Relaxed structures: AgAlO2

In AgAlO2, one Ag atom in 7 was replaced by Zn, Cd or Hg. All runs used one cell of 28 atoms, in which the atoms and the lattice relaxed.

Zn substituting for Ag in AgAlO2 (R-3m), 1 in 7, relaxed in r2SCAN:
{"group": "R-3", "cell": {"a": 7.6, "c": 18.391}, "sites": [["Ag", "18f", 0.0516, 0.8086, 0.6669], ["Al", "3b", 0, 0, 0.5], ["Al", "18f", 0.0475, 0.8095, 0.1661], ["O", "6c", 0, 0, 0.112], ["O", "18f", 0.0471, 0.8106, 0.7819], ["O", "18f", 0.0476, 0.8096, 0.552], ["Zn", "3a", 0, 0, 0]]}

Zn substituting for Ag in AgAlO2 (R-3m), 1 in 7, relaxed in PBEsol:
{"group": "R-3", "cell": {"a": 7.605, "c": 18.301}, "sites": [["Ag", "18f", 0.0512, 0.2427, 0.6668], ["Al", "3b", 0, 0, 0.5], ["Al", "18f", 0.0475, 0.2377, 0.1661], ["O", "6c", 0, 0, 0.1123], ["O", "18f", 0.0474, 0.237, 0.7813], ["O", "18f", 0.0474, 0.238, 0.5524], ["Zn", "3a", 0, 0, 0]]}

Cd substituting for Ag in AgAlO2 (R-3m), 1 in 7, relaxed in r2SCAN:
{"group": "R-3", "cell": {"a": 7.622, "c": 18.585}, "sites": [["Ag", "18f", 0.048, 0.809, 0.6662], ["Al", "3b", 0, 0, 0.5], ["Al", "18f", 0.0478, 0.8098, 0.1678], ["Cd", "3a", 0, 0, 0], ["O", "6c", 0, 0, 0.1186], ["O", "18f", 0.0475, 0.8094, 0.5515], ["O", "18f", 0.0484, 0.808, 0.7808]]}

Cd substituting for Ag in AgAlO2 (R-3m), 1 in 7, relaxed in PBEsol:
{"group": "R-3", "cell": {"a": 7.626, "c": 18.484}, "sites": [["Ag", "18f", 0.0479, 0.8089, 0.6662], ["Al", "3b", 0, 0, 0.5], ["Al", "18f", 0.0479, 0.8099, 0.1679], ["Cd", "3a", 0, 0, 0], ["O", "6c", 0, 0, 0.1187], ["O", "18f", 0.0476, 0.8094, 0.552], ["O", "18f", 0.0485, 0.8077, 0.7802]]}

Hg substituting for Ag in AgAlO2 (R-3m), 1 in 7, relaxed in r2SCAN:
{"group": "R-3", "cell": {"a": 7.627, "c": 18.631}, "sites": [["Ag", "18f", 0.0476, 0.8093, 0.666], ["Al", "3b", 0, 0, 0.5], ["Al", "18f", 0.048, 0.8094, 0.1686], ["Hg", "3a", 0, 0, 0], ["O", "6c", 0, 0, 0.1216], ["O", "18f", 0.0477, 0.8095, 0.5515], ["O", "18f", 0.0489, 0.8069, 0.7803]]}

Hg substituting for Ag in AgAlO2 (R-3m), 1 in 7, relaxed in PBEsol:
{"group": "R-3", "cell": {"a": 7.63, "c": 18.523}, "sites": [["Ag", "18f", 0.0478, 0.8093, 0.666], ["Al", "3b", 0, 0, 0.5], ["Al", "18f", 0.048, 0.8093, 0.1687], ["Hg", "3a", 0, 0, 0], ["O", "6c", 0, 0, 0.1212], ["O", "18f", 0.048, 0.8097, 0.552], ["O", "18f", 0.0489, 0.8068, 0.7798]]}
